Relaxed crystal structures

Y2ZnRuO6 (Pmmm), relaxed in r2SCAN:
{"group": "Pmmm", "cell": {"a": 3.119, "b": 3.603, "c": 10.69}, "sites": [["Y", "2q", 0, 0, 0.2168], ["Zn", "1f", 0.5, 0.5, 0], ["Ru", "1c", 0, 0, 0.5], ["O", "1a", 0, 0, 0], ["O", "1g", 0, 0.5, 0.5], ["O", "2s", 0.5, 0, 0.3726], ["O", "2t", 0.5, 0.5, 0.178]]}

Y2ZnRuO6 (P21/c), relaxed in r2SCAN:
{"group": "P2_1/n", "cell": {"a": 5.277, "b": 5.753, "c": 7.555, "beta": 90.53}, "sites": [["Y", "4e", 0.9724, 0.0784, 0.2492], ["Ru", "2b", 0.5, 0, 0], ["Zn", "2c", 0, 0.5, 0], ["O", "4e", 0.1235, 0.4549, 0.2584], ["O", "4e", 0.6791, 0.304, 0.0623], ["O", "4e", 0.6876, 0.3113, 0.4421]]}

Y2ZnRuO6 (P21/c), relaxed in r2SCAN:
{"group": "P2_1/a", "cell": {"a": 12.231, "b": 6.059, "c": 7.096, "beta": 106.87}, "sites": [["Y", "4e", 0.2063, 0.5026, 0.3574], ["Y", "4e", 0.198, 0.4959, 0.844], ["Ru", "4e", 0.0002, 0.2443, -0.0066], ["Zn", "4e", -0.0001, 0.2096, 0.4234], ["O", "4e", 0.166, 0.2657, 0.0838], ["O", "4e", 0.1662, 0.7312, 0.09], ["O", "4e", 0.1533, 0.2635, 0.5677], ["O", "4e", 0.1525, 0.7378, 0.578], ["O", "4e", -0.0014, 0.0126, 0.1846], ["O", "4e", -0.0001, 0.4858, 0.1983]]}

Y2ZnRuO6 (P21), relaxed in r2SCAN:
{"group": "P2_1", "cell": {"a": 6.19, "b": 6.051, "c": 7.035, "beta": 106.71}, "sites": [["Y", "2a", 0.4192, 0.5, 0.3567], ["Y", "2a", 0.3995, 0.4933, 0.847], ["Ru", "2a", 0.0009, 0.2451, -0.0058], ["Zn", "2a", -0.0019, 0.2625, 0.4337], ["O", "2a", 0.3296, 0.2565, 0.0818], ["O", "2a", 0.3291, 0.7333, 0.0882], ["O", "2a", 0.3078, 0.266, 0.5691], ["O", "2a", 0.3068, 0.7321, 0.578], ["O", "2a", -0.0147, 0.0079, 0.1903], ["O", "2a", 0.0175, 0.4817, 0.1987]]}

Y2ZnRuO6 (Ibca), relaxed in r2SCAN:
{"group": "Ibca", "cell": {"a": 10.243, "b": 10.235, "c": 9.796}, "sites": [["Ru", "8b", 0.25, 0.25, 0.25], ["Zn", "8c", -0.0396, 0, 0.25], ["Y", "8d", 0.25, -0.0336, 0], ["Y", "8e", 0, 0.25, -0.0408], ["O", "16f", 0.3847, 0.1594, 0.3752], ["O", "16f", 0.3736, 0.3825, 0.1745], ["O", "16f", 0.1571, 0.3779, 0.3793]]}

Y2ZnRuO6 (P21/c), relaxed in r2SCAN:
{"group": "P2_1/a", "cell": {"a": 6.254, "b": 7.197, "c": 11.561, "beta": 90.12}, "sites": [["Y", "4e", 0.7409, 0.6302, 0.0155], ["Y", "4e", 0.737, 0.6234, 0.5242], ["Ru", "4e", 0.0641, 0.6057, 0.252], ["Zn", "4e", 0.0856, 0.1237, 0.2469], ["O", "4e", 0.7573, 0.6518, 0.2287], ["O", "4e", 0.7523, 0.1072, 0.2707], ["O", "4e", 0.0877, 0.5986, 0.0853], ["O", "4e", 0.0594, 0.6374, 0.4179], ["O", "4e", 0.0799, 0.1363, 0.0804], ["O", "4e", 0.1058, 0.1094, 0.4141]]}

Y2ZnRuO6 (P21/m), relaxed in r2SCAN:
{"group": "P2_1/m", "cell": {"a": 5.801, "b": 7.508, "c": 5.308, "beta": 88.92}, "sites": [["Ru", "2c", 0, 0, 0.5], ["Zn", "2b", 0.5, 0, 0], ["Y", "2e", 0.0916, 0.25, 0.9687], ["Y", "2e", 0.5666, 0.25, 0.5019], ["O", "2e", 0.4519, 0.25, 0.1112], ["O", "2e", 0.9458, 0.25, 0.3682], ["O", "4f", 0.3038, 0.0575, 0.6713], ["O", "4f", 0.8251, 0.0567, 0.8059]]}

Y2ZnRuO6 (P21/c), relaxed in r2SCAN:
{"group": "P2_1/c", "cell": {"a": 7.743, "b": 5.26, "c": 5.68, "beta": 90.57}, "sites": [["Ru", "2c", 0, 0.5, 0], ["Zn", "2d", 0.5, 0.5, 0], ["Y", "4e", 0.272, 0.97, 0.0771], ["O", "4e", 0.2316, 0.1288, 0.4539], ["O", "4e", 0.0755, 0.6941, 0.3006], ["O", "4e", 0.4491, 0.6871, 0.3126]]}

Y2ZnRuO6 (P21/m), relaxed in r2SCAN:
{"group": "P2_1/m", "cell": {"a": 5.39, "b": 5.718, "c": 8.072, "beta": 91.94}, "sites": [["Ru", "2a", 0, 0, 0], ["Zn", "2e", 0.5297, 0.25, 0.0698], ["Y", "2e", 0.9647, 0.25, 0.3742], ["Y", "2e", 0.5206, 0.75, 0.3587], ["O", "2e", 0.1889, 0.25, 0.1271], ["O", "2e", 0.2183, 0.75, 0.1155], ["O", "4f", 0.7414, -0.0016, 0.1688], ["O", "4f", 0.2526, 0.0014, 0.4752]]}

Y2ZnRuO6 (P21/m), relaxed in r2SCAN:
{"group": "P2_1/m", "cell": {"a": 6.346, "b": 5.847, "c": 6.84, "beta": 105.41}, "sites": [["Ru", "2a", 0, 0, 0], ["Zn", "2e", 0.9058, 0.75, 0.4745], ["Y", "2e", 0.6039, 0.25, 0.6453], ["Y", "2e", 0.6056, 0.25, 0.157], ["O", "4f", 0.6911, 0.0017, 0.4228], ["O", "4f", 0.6786, 0.005, 0.918], ["O", "2e", 0.0153, 0.75, 0.2117], ["O", "2e", 0.0107, 0.75, 0.7947]]}

Y2ZnRuO6 (Pbcm), relaxed in r2SCAN:
{"group": "Pbcm", "cell": {"a": 6.832, "b": 12.258, "c": 5.848}, "sites": [["Ru", "4c", 0.3749, 0.25, 0], ["Zn", "4d", 0.8742, 0.202, 0.75], ["Y", "4d", 0.1194, 0.0527, 0.25], ["Y", "4d", 0.6308, 0.0522, 0.25], ["O", "8e", 0.8753, 0.0948, 0.0012], ["O", "8e", 0.3749, 0.0897, 0.005], ["O", "4d", 0.5834, 0.2568, 0.75], ["O", "4d", 0.1667, 0.2563, 0.75]]}

Y2ZnRuO6 (P21/c), relaxed in HSE06:
{"group": "P2_1/n", "cell": {"a": 5.287, "b": 5.704, "c": 7.592, "beta": 89.87}, "sites": [["Y", "4e", 0.9722, 0.0754, 0.248], ["Ru", "2b", 0.5, 0, 0], ["Zn", "2c", 0, 0.5, 0], ["O", "4e", 0.1236, 0.4539, 0.2617], ["O", "4e", 0.6814, 0.3007, 0.0659], ["O", "4e", 0.691, 0.3108, 0.4412]]}

Y2ZnRuO6 (P21/m), relaxed in HSE06:
{"group": "P2_1/m", "cell": {"a": 6.315, "b": 5.911, "c": 6.801, "beta": 105.62}, "sites": [["Ru", "2a", 0, 0, 0], ["Zn", "2e", 0.9033, 0.75, 0.4751], ["Y", "2e", 0.6063, 0.25, 0.6457], ["Y", "2e", 0.6047, 0.25, 0.1573], ["O", "4f", 0.6888, 0.0022, 0.4218], ["O", "4f", 0.6814, 0.0055, 0.9208], ["O", "2e", 0.0138, 0.75, 0.2079], ["O", "2e", 0.0145, 0.75, 0.7989]]}

Y2MgRuO6 (P21/c), relaxed in r2SCAN:
{"group": "P2_1/n", "cell": {"a": 5.282, "b": 5.703, "c": 7.551, "beta": 90.88}, "sites": [["Y", "4e", 0.9744, 0.0745, 0.2495], ["Ru", "2b", 0.5, 0, 0], ["Mg", "2c", 0, 0.5, 0], ["O", "4e", 0.1188, 0.4578, 0.2572], ["O", "4e", 0.6851, 0.304, 0.0604], ["O", "4e", 0.6895, 0.3067, 0.4428]]}

Y2MgRuO6 (P21/m), relaxed in r2SCAN:
{"group": "P2_1/m", "cell": {"a": 6.159, "b": 5.841, "c": 7.004, "beta": 106.41}, "sites": [["Ru", "2a", 0, 0, 0], ["Mg", "2e", 0.9498, 0.75, 0.4843], ["Y", "2e", 0.5895, 0.25, 0.6413], ["Y", "2e", 0.6081, 0.25, 0.1559], ["O", "4f", 0.7189, 0.0089, 0.4339], ["O", "4f", 0.6678, 0.0113, 0.9093], ["O", "2e", 0.0124, 0.75, 0.2036], ["O", "2e", 0.0071, 0.75, 0.8007]]}

Y2ZnRuO6 (P212121), relaxed in r2SCAN:
{"group": "P2_12_12_1", "cell": {"a": 5.663, "b": 10.731, "c": 16.25}, "sites": [["Y", "4a", 0.0004, 0.1492, 0.4897], ["Y", "4a", 0.0041, 0.6156, 0.483], ["Y", "4a", 0.0095, 0.9001, 0.8591], ["Y", "4a", 0.0202, 0.3938, 0.1377], ["Zn", "4a", 0.0026, 0.823, 0.6442], ["Zn", "4a", 0.0269, 0.6201, 0.2789], ["Ru", "4a", 0.2152, 0.6194, 0.8221], ["Ru", "4a", 0.2268, 0.1188, 0.6792], ["O", "4a", -0.0004, 0.7302, 0.7596], ["O", "4a", 0.0014, 0.4704, 0.3729], ["O", "4a", 0.0084, 0.0111, 0.6156], ["O", "4a", 0.009, 0.2941, 0.2682], ["O", "4a", 0.1779, 0.7118, 0.3757], ["O", "4a", 0.2187, 0.7482, 0.5687], ["O", "4a", 0.235, 0.0151, 0.2667], ["O", "4a", 0.2338, 0.7444, 0.9145], ["O", "4a", 0.2361, 0.2428, 0.5889], ["O", "4a", 0.2387, 0.4945, 0.7287], ["O", "4a", 0.2421, 0.9913, 0.4413], ["O", "4a", 0.2434, 0.4929, 0.5547]]}

Y2ZnRuO6 (P212121), relaxed in r2SCAN:
{"group": "P2_12_12_1", "cell": {"a": 5.788, "b": 10.661, "c": 16.131}, "sites": [["Y", "4a", 0.0008, 0.1459, 0.4914], ["Y", "4a", 0.0043, 0.6196, 0.486], ["Y", "4a", 0.0111, 0.9012, 0.8574], ["Y", "4a", 0.0203, 0.3926, 0.137], ["Zn", "4a", 0.0037, 0.8283, 0.6452], ["Zn", "4a", 0.0336, 0.6194, 0.2825], ["Ru", "4a", 0.2294, 0.6223, 0.8222], ["Ru", "4a", 0.245, 0.1202, 0.679], ["O", "4a", 0.0029, 0.7297, 0.7613], ["O", "4a", 0.0068, 0.4725, 0.3752], ["O", "4a", 0.013, 0.0157, 0.6168], ["O", "4a", 0.0072, 0.2881, 0.2659], ["O", "4a", 0.1885, 0.7139, 0.3802], ["O", "4a", 0.2236, 0.7498, 0.5718], ["O", "4a", 0.2289, 0.0111, 0.2656], ["O", "4a", 0.2354, 0.7465, 0.9146], ["O", "4a", 0.2392, 0.2415, 0.5896], ["O", "4a", 0.2408, 0.4953, 0.7296], ["O", "4a", 0.2421, 0.9914, 0.4407], ["O", "4a", 0.2423, 0.4924, 0.5554]]}
